Relaxed surfaces of Y3SiAl5 (P-62m)

Miller indices refer to the conventional cell with roughly a = 7.5 Å, c = 3.8 Å. A slab's termination, or an adsorbate's site, needn't be the most stable one. Unless it was free, the lattice is the bulk crystal's, which may come from another functional.

A (11-21) slab (20 Al, 4 Si and 12 Y atoms), relaxed in PBEsol with the first 18 atoms held:
36
Lattice="8.4153 0 0 -1.768 8.2274 0 0 0 24.137" pbc="T T F"
Al 6.486 1.036 10.331
Al 3.092 3.827 10.294
Al -0.35 6.559 10.331
Y 6.121 4.199 10.735
Y 2.82 6.867 10.735
Y 1.101 1.362 10.807
Al 4.208 1.736 11.2
Al 0.813 4.478 11.2
Si 5.834 7.221 11.2
Al 4.718 5.84 12.937
Al 3.044 0.345 12.974
Al -0.302 3.049 12.974
Y 6.214 0.653 13.379
Y -0.667 6.212 13.379
Y 2.727 3.375 13.451
Si 0.813 1.007 13.843
Al 5.834 3.749 13.843
Al 2.44 6.491 13.843
Al 6.617 4.803 7.741
Al 3.306 7.478 7.741
Al 1.683 2.083 7.811
Y 4.599 2.215 8.101
Y 1.199 4.962 8.101
Y 6.162 7.627 8.242
Si 4.214 5.215 8.416
Al 7.701 2.595 8.605
Al 0.919 8.074 8.605
Al 6.259 7.747 15.627
Al 4.682 2.311 15.678
Al 1.276 5.063 15.678
Y 2.607 0.138 16.011
Y -0.413 2.578 16.011
Y 4.327 5.355 16.049
Al 7.238 5.434 16.338
Al 3.792 8.219 16.338
Si 2.47 3.057 16.486

A (10-10) slab (20 Al, 4 Si and 12 Y atoms), relaxed in PBEsol:
36
Lattice="7.5584 0 0 0 7.3991 0 0 0 26.2097" pbc="T T F"
Al 3.815 2.257 7.429
Al 3.815 5.123 7.429
Al 1.239 1.472 7.477
Al 1.239 5.907 7.477
Y 6.531 3.69 7.748
Y 6.218 7.389 7.759
Al 5.022 1.91 9.748
Al 5.022 5.469 9.748
Si 0.01 1.79 9.772
Y 2.319 3.69 9.805
Si 0.01 5.589 9.772
Y 2.549 7.389 9.831
Y 6.345 3.69 11.927
Y 6.291 7.389 11.913
Al 1.225 1.782 11.965
Al 3.771 1.915 11.982
Al 3.771 5.465 11.982
Al 1.225 5.597 11.965
Al 5.004 1.782 14.21
Al 7.55 1.915 14.193
Y 2.566 3.69 14.248
Al 7.55 5.465 14.193
Al 5.004 5.597 14.21
Y 2.512 7.389 14.262
Y 6.328 7.389 16.344
Si 3.789 1.79 16.403
Al 1.243 1.91 16.427
Y 6.098 3.69 16.37
Al 1.243 5.469 16.427
Si 3.789 5.589 16.403
Y 2.752 3.69 18.427
Y 2.439 7.389 18.416
Al 5.018 1.472 18.698
Al 0.036 2.257 18.746
Al 0.036 5.123 18.746
Al 5.018 5.907 18.698

A (0001) slab (15 Al, 3 Si and 9 Y atoms), relaxed in PBEsol with the first 9 atoms held:
27
Lattice="7.5584 0 0 -3.7792 6.5458 0 0 0 24.5489" pbc="T T F"
Y 5.108 0 11.35
Y 1.225 2.123 11.35
Y -2.554 4.423 11.35
Si 0 0 13.199
Al 2.484 0 13.199
Al -1.242 2.151 13.199
Al 3.779 2.182 13.199
Al 0 4.364 13.199
Al 2.537 4.394 13.199
Y 5.039 0 7.787
Y 1.26 2.182 7.787
Y -2.519 4.364 7.787
Si 0 0 9.295
Al 2.493 0 9.469
Al -1.247 2.159 9.469
Al 3.779 2.182 9.487
Al 0 4.364 9.487
Al 2.533 4.387 9.469
Y 5.123 0 15.042
Y 1.218 2.109 15.042
Y -2.561 4.437 15.042
Al 3.779 2.182 16.549
Al 0 4.364 16.549
Al 2.45 0 16.718
Al -1.225 2.122 16.718
Al 2.554 4.424 16.718
Si 0 0 16.89

A (21-31) slab (30 Al, 6 Si and 18 Y atoms), relaxed in PBEsol with the first 20 atoms held:
54
Lattice="8.4153 0 0 -0.1416 10.5762 0 0 0 27.6203" pbc="T T F"
Al 4.066 9.226 11.744
Al 1.324 5.675 11.763
Y 4.353 6.11 12.143
Al 4.671 3.057 12.439
Al 7.46 6.57 12.429
Y 7.84 3.456 12.754
Al 8.113 0.402 13.086
Si 2.44 3.915 13.115
Y 2.727 0.873 13.42
Al 5.834 1.26 13.801
Al 2.95 8.285 13.82
Y 5.98 8.72 14.199
Al 6.297 5.667 14.496
Al 0.672 9.18 14.486
Y 1.052 6.066 14.81
Al 1.324 3.012 15.143
Si 4.066 6.525 15.172
Y 4.353 3.483 15.477
Al 4.718 0.319 15.876
Al 7.46 3.87 15.857
Al 6.688 0.884 7.838
Y 1.188 0.802 8.126
Al 1.386 8.528 8.274
Al 4.327 1.778 8.443
Y 4.404 9.009 8.607
Si 7.446 9.231 8.863
Al 4.927 6.068 9.044
Al 8.058 2.956 9.437
Y 7.846 6.108 9.379
Al 2.53 6.744 9.735
Al 5.669 3.788 10.072
Y 2.579 3.507 10.171
Al 3.081 0.495 10.381
Y 6.208 0.751 10.822
Al 6.306 8.258 10.905
Si 0.78 1.307 11.039
Y 0.913 8.864 11.363
Y 7.781 0.736 16.227
Al 7.97 8.232 16.573
Al 2.494 1.319 16.682
Y 2.696 8.734 16.732
Si 5.68 9.094 17.21
Al 3.034 5.752 17.524
Y 6.071 6.069 17.466
Al 6.245 2.842 17.905
Y 0.879 3.457 18.232
Al 0.628 6.554 18.263
Al 3.807 3.428 18.549
Al 1.269 0.274 18.698
Y 4.584 0.506 18.934
Al 4.45 7.862 19.16
Si 7.49 1.251 19.287
Y 7.404 8.924 19.502
Al 1.992 8.59 19.687

A (30-32) slab (40 Al, 8 Si and 24 Y atoms), relaxed in PBEsol:
72
Lattice="7.5584 0 0 0 17.163 0 0 0 25.2536" pbc="T T F"
Si 3.921 6.221 7.677
Al 6.338 0.74 7.755
Y 5.19 3.527 7.755
Y 4.787 9.043 7.827
Al 6.251 12.217 7.816
Y 5.103 14.94 7.75
Al 3.769 0.907 7.911
Al 6.346 6.592 7.924
Al 3.727 12.297 7.931
Si 7.518 16.005 8.948
Al 2.589 4.624 9.008
Y 1.52 7.464 8.976
Y 1.167 13.244 9.042
Y 1.158 1.703 9.14
Al 7.489 10.38 9.099
Al 2.481 16.161 9.095
Al 2.498 10.409 9.194
Al 0.033 4.791 9.299
Al 3.785 2.843 10.411
Al 6.272 8.547 10.405
Al 3.738 14.324 10.428
Si 3.753 8.65 10.525
Al 6.298 14.371 10.498
Y 5.152 0.004 10.573
Al 6.34 2.935 10.591
Y 4.939 5.76 10.584
Y 5.012 11.378 10.671
Al 2.492 1.164 11.83
Al 0.019 6.84 11.784
Si 0.005 1.208 11.9
Y 1.234 9.79 11.934
Al 2.525 12.643 11.929
Al 7.537 12.679 11.945
Y 1.195 15.553 11.877
Y 1.336 4.018 12.001
Al 2.541 7.019 11.952
Y 5.013 2.38 13.319
Al 6.32 5.151 13.302
Y 5.115 8.152 13.252
Al 3.757 16.654 13.309
Al 6.304 16.691 13.325
Si 3.784 10.962 13.353
Al 6.272 11.006 13.424
Y 4.974 13.781 13.376
Al 3.798 5.33 13.469
Y 1.233 0.792 14.583
Si 7.532 3.52 14.729
Y 1.16 6.411 14.67
Al 2.561 9.235 14.662
Y 1.372 12.166 14.681
Al 2.493 3.623 14.849
Al 0.005 9.327 14.843
Al 2.519 14.962 14.756
Al 7.517 15.009 14.826
Al 3.812 7.379 15.955
Al 6.277 1.761 16.059
Y 4.937 10.467 16.114
Al 3.709 1.79 16.155
Al 6.368 7.546 16.246
Al 6.261 13.172 16.159
Y 4.946 16.089 16.212
Y 5.299 4.706 16.278
Si 3.738 13.329 16.306
Al 2.567 5.578 17.33
Al 7.548 11.263 17.342
Al 7.506 17.036 17.322
Y 1.008 3.127 17.427
Al 2.472 17.116 17.438
Y 1.411 8.643 17.498
Al 2.559 11.43 17.499
Y 1.324 14.393 17.503
Si 0.142 5.949 17.577
